Relaxed structures: Cmcm ZrSi2(021) on I4/mcm TlInTe2(100)

4 cells of ZrSi2(021) on 2 of TlInTe2(100), with [100] along [001]; the film is strained by +3.3% and −1.8% in the plane and +0.2% along its normal. The learned potential PET-MAD placed the film on the substrate, for up to three pairs of terminations. DFT then relaxed up to 6 Å on each side of the interface, with the rest of the substrate held and the rest of the film rigid, and the same atoms of each slab alone.

The interface (24 In, 64 Si, 48 Te, 24 Tl and 32 Zr atoms), relaxed in r2SCAN+rVV10:
192
Lattice="7.2302 0 0 0 17.0689 0 0 0 51.2" pbc="T T F"
Te 7.223 1.565 6.546
Te 7.223 10.1 6.546
Te 3.606 6.982 6.55
Te 3.606 15.516 6.55
In 1.802 0.013 8.016
In 5.417 0.005 8.015
In 1.802 8.547 8.016
In 5.417 8.539 8.015
Tl 1.807 4.28 8.27
Tl 5.425 4.254 8.267
Tl 1.807 12.815 8.27
Tl 5.425 12.788 8.267
Te 3.612 1.517 9.615
Te 7.227 7.028 9.611
Te 3.612 10.051 9.615
Te 7.227 15.563 9.611
Te 7.229 2.722 10.89
Te 3.615 5.811 10.89
Te 7.229 11.257 10.89
Te 3.615 14.345 10.89
Tl 1.808 0 12.419
Tl 5.423 0 12.419
In 1.808 4.267 12.419
In 5.423 4.267 12.419
Tl 1.808 8.534 12.419
Tl 5.423 8.534 12.419
In 1.808 12.802 12.419
In 5.423 12.802 12.419
Te 3.615 2.728 13.959
Te 0 5.806 13.959
Te 3.615 11.262 13.959
Te 0 14.341 13.959
Te 0 1.539 15.148
Te 3.615 6.995 15.148
Te 0 10.074 15.148
Te 3.615 15.53 15.148
In 1.808 0 16.687
In 5.423 0 16.687
Tl 1.808 4.267 16.687
Tl 5.423 4.267 16.687
In 1.808 8.534 16.687
In 5.423 8.534 16.687
Tl 1.808 12.802 16.687
Tl 5.423 12.802 16.687
Te 3.615 1.539 18.226
Te 0 6.995 18.226
Te 3.615 10.074 18.226
Te 0 15.53 18.226
Te 0 2.728 19.415
Te 3.615 5.806 19.415
Te 0 11.262 19.415
Te 3.615 14.341 19.415
Tl 1.808 0 20.954
Tl 5.423 0 20.954
In 1.808 4.267 20.954
In 5.423 4.267 20.954
Tl 1.808 8.534 20.954
Tl 5.423 8.534 20.954
In 1.808 12.802 20.954
In 5.423 12.802 20.954
Te 3.615 2.728 22.493
Te 0 5.806 22.493
Te 3.615 11.262 22.493
Te 0 14.341 22.493
Te 0 1.539 23.682
Te 3.615 6.995 23.682
Te 0 10.074 23.682
Te 3.615 15.53 23.682
In 1.808 0 25.221
In 5.423 0 25.221
Tl 1.808 4.267 25.221
Tl 5.423 4.267 25.221
In 1.808 8.534 25.221
In 5.423 8.534 25.221
Tl 1.808 12.802 25.221
Tl 5.423 12.802 25.221
Te 7.189 6.946 26.702
Te 0.04 15.481 26.702
Te 3.651 1.533 26.768
Te 3.578 10.068 26.767
Te 3.301 5.857 28.132
Te 3.92 14.391 28.132
Te 0.387 2.874 28.156
Te 6.833 11.407 28.157
In 5.344 4.188 29.018
In 1.874 12.725 29.018
Tl 5.058 8.435 29.32
Tl 2.161 16.969 29.319
Tl 6.049 0.117 29.438
Tl 1.169 8.65 29.441
In 1.943 4.374 30.286
In 5.275 12.907 30.287
Te 4.065 2.304 30.639
Te 3.15 10.838 30.639
Te 6.624 5.848 30.96
Te 0.591 14.384 30.96
Si 2.67 0.454 32.492
Si 6.354 0.493 32.461
Si 0.855 9.029 32.461
Si 4.54 8.988 32.492
Si 2.598 4.39 32.91
Si 4.612 12.925 32.91
Si 6.34 4.299 33.03
Si 0.87 12.834 33.03
Zr 2.689 7.187 33.586
Zr 6.327 7.151 33.624
Zr 0.883 15.685 33.624
Zr 4.52 15.721 33.586
Zr 4.485 2.286 33.652
Zr 2.725 10.82 33.652
Zr 0.89 2.251 33.756
Zr 6.32 10.786 33.756
Si 0.888 5.171 34.449
Si 4.48 5.156 34.351
Si 2.729 13.691 34.351
Si 6.321 13.706 34.449
Si 2.703 0.255 34.808
Si 6.308 0.266 34.772
Si 0.901 8.8 34.772
Si 4.506 8.789 34.808
Si 6.302 2.424 35.746
Si 0.907 10.959 35.746
Si 2.712 2.43 35.752
Si 4.497 10.965 35.752
Si 2.707 6.033 36.117
Si 6.306 6.026 36.15
Si 0.904 14.56 36.15
Si 4.502 14.567 36.117
Zr 0.889 0.282 36.807
Zr 4.509 0.276 36.804
Zr 2.7 8.81 36.803
Zr 6.32 8.816 36.807
Zr 0.892 4.02 37.049
Zr 4.51 4.033 37.035
Zr 2.7 12.567 37.035
Zr 6.317 12.554 37.049
Si 0.893 6.817 37.742
Si 4.508 6.817 37.742
Si 2.701 15.351 37.742
Si 6.316 15.351 37.742
Si 2.701 1.863 38.082
Si 6.316 1.863 38.082
Si 0.893 10.398 38.082
Si 4.508 10.398 38.082
Si 2.701 4.088 39.053
Si 6.316 4.088 39.053
Si 0.893 12.622 39.053
Si 4.508 12.622 39.053
Si 2.701 7.668 39.393
Si 6.316 7.668 39.393
Si 0.893 16.203 39.393
Si 4.508 16.203 39.393
Zr 0.893 1.912 40.07
Zr 4.508 1.912 40.07
Zr 2.7 10.447 40.07
Zr 6.315 10.447 40.07
Zr 0.893 5.686 40.322
Zr 4.508 5.686 40.322
Zr 2.701 14.22 40.322
Zr 6.316 14.22 40.322
Si 0.894 8.457 40.988
Si 4.509 8.457 40.988
Si 2.702 16.991 40.988
Si 6.317 16.991 40.988
Si 2.701 3.477 41.401
Si 6.316 3.477 41.401
Si 0.893 12.011 41.401
Si 4.508 12.011 41.401
Si 2.702 5.689 42.356
Si 6.317 5.689 42.356
Si 0.894 14.223 42.356
Si 4.509 14.223 42.356
Si 0.897 0.834 42.726
Si 4.513 0.834 42.726
Si 2.705 9.369 42.726
Si 6.32 9.369 42.726
Zr 0.893 3.64 43.439
Zr 4.508 3.64 43.439
Zr 2.7 12.175 43.439
Zr 6.315 12.175 43.439
Zr 0.896 7.362 43.573
Zr 4.511 7.362 43.573
Zr 2.703 15.896 43.573
Zr 6.318 15.896 43.573
Si 2.703 1.512 44.214
Si 6.318 1.512 44.214
Si 0.895 10.047 44.214
Si 4.51 10.047 44.214
Si 2.704 5.509 44.672
Si 6.319 5.509 44.672
Si 0.896 14.044 44.672
Si 4.511 14.044 44.672

The strained slab of Cmcm ZrSi2(021) alone (64 Si and 32 Zr atoms), relaxed in r2SCAN+rVV10:
96
Lattice="7.2302 0 0 0 17.0689 0 0 0 25.6" pbc="T T F"
Si 2.698 0.468 6.69
Si 6.313 0.468 6.69
Si 0.891 9.002 6.69
Si 4.506 9.002 6.69
Si 2.698 4.46 7.096
Si 6.314 4.46 7.096
Si 0.891 12.994 7.096
Si 4.506 12.994 7.096
Zr 2.698 7.159 7.799
Zr 6.314 7.159 7.799
Zr 0.891 15.693 7.799
Zr 4.506 15.693 7.799
Zr 0.891 2.313 7.947
Zr 4.506 2.313 7.947
Zr 2.698 10.848 7.947
Zr 6.313 10.848 7.947
Si 0.891 5.135 8.632
Si 4.506 5.135 8.632
Si 2.699 13.669 8.632
Si 6.314 13.669 8.632
Si 2.698 0.331 8.997
Si 6.314 0.331 8.997
Si 0.891 8.865 8.997
Si 4.506 8.865 8.997
Si 2.698 2.492 9.965
Si 6.313 2.492 9.965
Si 0.891 11.026 9.965
Si 4.506 11.026 9.965
Si 2.698 6.026 10.356
Si 6.314 6.026 10.356
Si 0.891 14.56 10.356
Si 4.506 14.56 10.356
Zr 0.891 0.281 11.028
Zr 4.506 0.281 11.028
Zr 2.698 8.816 11.028
Zr 6.313 8.816 11.028
Zr 0.891 4.043 11.304
Zr 4.506 4.043 11.304
Zr 2.698 12.578 11.304
Zr 6.313 12.578 11.304
Si 0.891 6.824 11.976
Si 4.506 6.824 11.976
Si 2.698 15.358 11.976
Si 6.313 15.358 11.976
Si 2.698 1.87 12.315
Si 6.313 1.87 12.315
Si 0.891 10.405 12.315
Si 4.506 10.405 12.315
Si 2.698 4.094 13.286
Si 6.313 4.094 13.286
Si 0.89 12.629 13.286
Si 4.506 12.629 13.286
Si 2.698 7.675 13.626
Si 6.313 7.675 13.626
Si 0.891 16.21 13.626
Si 4.506 16.21 13.626
Zr 0.89 1.919 14.303
Zr 4.505 1.919 14.303
Zr 2.698 10.453 14.303
Zr 6.313 10.453 14.303
Zr 0.891 5.693 14.556
Zr 4.506 5.693 14.556
Zr 2.698 14.227 14.556
Zr 6.313 14.227 14.556
Si 0.892 8.464 15.222
Si 4.507 8.464 15.222
Si 2.699 16.998 15.222
Si 6.314 16.998 15.222
Si 2.698 3.483 15.635
Si 6.313 3.483 15.635
Si 0.89 12.018 15.635
Si 4.506 12.018 15.635
Si 2.699 5.696 16.59
Si 6.314 5.696 16.59
Si 0.892 14.23 16.59
Si 4.507 14.23 16.59
Si 0.895 0.841 16.959
Si 4.51 0.841 16.959
Si 2.703 9.376 16.959
Si 6.318 9.376 16.959
Zr 0.89 3.647 17.672
Zr 4.505 3.647 17.672
Zr 2.698 12.182 17.672
Zr 6.313 12.182 17.672
Zr 0.893 7.369 17.806
Zr 4.508 7.369 17.806
Zr 2.701 15.903 17.806
Zr 6.316 15.903 17.806
Si 2.7 1.519 18.448
Si 6.315 1.519 18.448
Si 0.893 10.053 18.448
Si 4.508 10.053 18.448
Si 2.701 5.516 18.905
Si 6.316 5.516 18.905
Si 0.894 14.05 18.905
Si 4.509 14.05 18.905
